Relaxed structures: P-3m1 AgScSe2(0001) on Pmn21 Ag3PSe4(010)

4 cells of AgScSe2(0001) on 1 of Ag3PSe4(010), with [01-10] along [001]; the film is strained by +2.6% and +1.3% in the plane and −1.4% along its normal. The learned potential PET-MAD placed the film on the substrate, for up to three pairs of terminations. DFT then relaxed up to 6 Å on each side of the interface, with the rest of the substrate held and the rest of the film rigid, and the same atoms of each slab alone.

The interface (40 Ag, 8 P, 16 Sc and 64 Se atoms), relaxed in r2SCAN+rVV10:
128
Lattice="6.8173 0 0 0 7.9721 0 0 0 67.2" pbc="T T F"
Se 3.828 1.784 6.929
Se 3.832 6.195 6.928
Se 0.912 7.962 7.918
P 3.138 0.003 8.072
Ag 6.082 2.116 8.073
Ag 6.08 5.837 8.06
Ag 3.67 3.989 8.432
Se 0.799 3.983 8.961
Se 4.055 0.003 10.131
Ag 6.797 0 10.402
P 6.618 3.987 10.942
Se 4.387 3.985 10.965
Ag 3.01 1.806 11.696
Ag 3.01 6.166 11.696
Se 0.468 2.17 12.024
Se 0.468 5.802 12.024
Se 3.877 1.816 14.233
Se 3.877 6.157 14.233
Ag 6.419 2.18 14.56
Ag 6.419 5.792 14.56
Se 0.975 0 15.309
P 3.195 0 15.352
Ag 3.405 3.986 15.678
Se 0.72 3.986 16.052
Se 4.129 0 17.37
Ag 6.814 0 17.745
Se 4.384 3.986 18.114
P 6.604 3.986 18.07
Ag 3.01 1.806 18.862
Ag 3.01 6.166 18.862
Se 0.468 2.17 19.19
Se 0.468 5.802 19.19
Se 3.877 1.816 21.398
Se 3.877 6.157 21.398
Ag 6.419 2.18 21.726
Ag 6.419 5.792 21.726
Se 0.975 0 22.475
P 3.195 0 22.518
Ag 3.405 3.986 22.844
Se 0.72 3.986 23.218
Se 4.129 0 24.536
Ag 6.814 0 24.911
P 6.604 3.986 25.236
Se 4.384 3.986 25.279
Ag 3.01 1.806 26.028
Ag 3.01 6.166 26.028
Se 0.468 2.17 26.356
Se 0.468 5.802 26.356
Se 3.877 1.816 28.564
Se 3.877 6.157 28.564
Ag 6.419 2.18 28.892
Ag 6.419 5.792 28.892
Se 1 -0.001 29.417
P 3.198 0.001 29.727
Ag 3.583 3.986 29.962
Se 0.862 3.988 30.2
Ag 6.535 0.034 31.689
Se 3.925 0 31.844
P 6.787 3.999 32.218
Se 4.543 3.995 32.364
Se 0.683 2.102 33.169
Se 0.678 5.905 33.154
Ag 3.277 2.026 33.703
Ag 3.266 5.944 33.717
Ag 5.757 1.971 35.043
Ag 5.761 6.045 35.036
Se 3.491 2.001 36.415
Se 3.494 6.016 36.417
Se 0.115 0.021 36.564
Se 0.093 4.009 36.584
Sc 2.392 0.023 37.944
Sc 2.379 4.009 37.92
Sc 5.794 2.021 38.054
Sc 5.795 5.997 38.054
Se 4.638 0.023 39.53
Se 1.287 2.015 39.471
Se 4.626 4.009 39.524
Se 1.288 6.002 39.472
Ag 2.376 0.022 41.223
Ag 5.785 2.015 41.223
Ag 2.376 4.008 41.223
Ag 5.785 6.001 41.223
Se 0.103 0.022 42.957
Se 3.512 2.015 42.957
Se 0.103 4.008 42.957
Se 3.512 6.001 42.957
Sc 2.376 0.022 44.473
Sc 5.785 2.015 44.473
Sc 2.376 4.008 44.473
Sc 5.785 6.001 44.473
Se 4.648 0.022 45.99
Se 1.24 2.015 45.99
Se 4.648 4.008 45.99
Se 1.24 6.001 45.99
Ag 2.376 0.022 47.723
Ag 5.785 2.015 47.723
Ag 2.376 4.008 47.723
Ag 5.785 6.001 47.723
Se 0.103 0.022 49.457
Se 3.512 2.015 49.457
Se 0.103 4.008 49.457
Se 3.512 6.001 49.457
Sc 2.376 0.022 50.973
Sc 5.785 2.015 50.973
Sc 2.376 4.008 50.973
Sc 5.785 6.001 50.973
Se 4.648 0.022 52.49
Se 1.24 2.015 52.49
Se 4.648 4.008 52.49
Se 1.24 6.001 52.49
Ag 2.376 0.022 54.223
Ag 5.785 2.015 54.223
Ag 2.376 4.008 54.223
Ag 5.785 6.001 54.223
Se 3.519 2.018 55.927
Se 3.519 6.003 55.927
Se 0.1 0.025 56.009
Se 0.1 4.011 56.009
Sc 2.429 0.025 57.404
Sc 2.429 4.011 57.404
Sc 5.739 2.021 57.525
Sc 5.739 6.007 57.525
Se 4.69 0.027 58.98
Se 1.218 2.023 58.991
Se 4.69 4.013 58.98
Se 1.218 6.01 58.991
Ag 2.391 0.037 60.273
Ag 2.391 4.024 60.273

The strained slab of P-3m1 AgScSe2(0001) alone (16 Ag, 16 Sc and 32 Se atoms), relaxed in r2SCAN+rVV10:
64
Lattice="6.8173 0 0 0 7.9721 0 0 0 38.4" pbc="T T F"
Ag 5.757 2.016 6.652
Ag 5.757 6.002 6.652
Se 0.116 0.023 7.938
Se 0.116 4.009 7.938
Se 3.472 2.016 7.951
Se 3.472 6.002 7.951
Sc 2.404 0.023 9.395
Sc 2.404 4.009 9.395
Sc 5.731 2.016 9.536
Sc 5.731 6.002 9.536
Se 1.241 2.016 10.932
Se 1.241 6.002 10.932
Se 4.632 0.023 11.011
Se 4.632 4.009 11.011
Ag 2.366 0.023 12.7
Ag 5.774 2.016 12.7
Ag 2.366 4.009 12.7
Ag 5.774 6.002 12.7
Se 0.093 0.023 14.434
Se 3.502 2.016 14.434
Se 0.093 4.009 14.434
Se 3.502 6.002 14.434
Sc 2.366 0.023 15.95
Sc 5.774 2.016 15.95
Sc 2.366 4.009 15.95
Sc 5.774 6.002 15.95
Se 4.638 0.023 17.466
Se 1.23 2.016 17.466
Se 4.638 4.009 17.466
Se 1.23 6.002 17.466
Ag 2.366 0.023 19.2
Ag 5.774 2.016 19.2
Ag 2.366 4.009 19.2
Ag 5.774 6.002 19.2
Se 0.093 0.023 20.933
Se 3.502 2.016 20.933
Se 0.093 4.009 20.933
Se 3.502 6.002 20.933
Sc 2.366 0.023 22.45
Sc 5.774 2.016 22.45
Sc 2.366 4.009 22.45
Sc 5.774 6.002 22.45
Se 4.638 0.023 23.966
Se 1.23 2.016 23.966
Se 4.638 4.009 23.966
Se 1.23 6.002 23.966
Ag 2.366 0.023 25.7
Ag 5.774 2.016 25.7
Ag 2.366 4.009 25.7
Ag 5.774 6.002 25.7
Se 3.509 2.018 27.403
Se 3.509 6.004 27.403
Se 0.09 0.025 27.485
Se 0.09 4.011 27.485
Sc 2.419 0.025 28.88
Sc 2.419 4.011 28.88
Sc 5.729 2.022 29.002
Sc 5.729 6.008 29.002
Se 4.68 0.027 30.457
Se 1.208 2.024 30.468
Se 4.68 4.013 30.457
Se 1.208 6.01 30.468
Ag 2.381 0.038 31.75
Ag 2.381 4.024 31.75
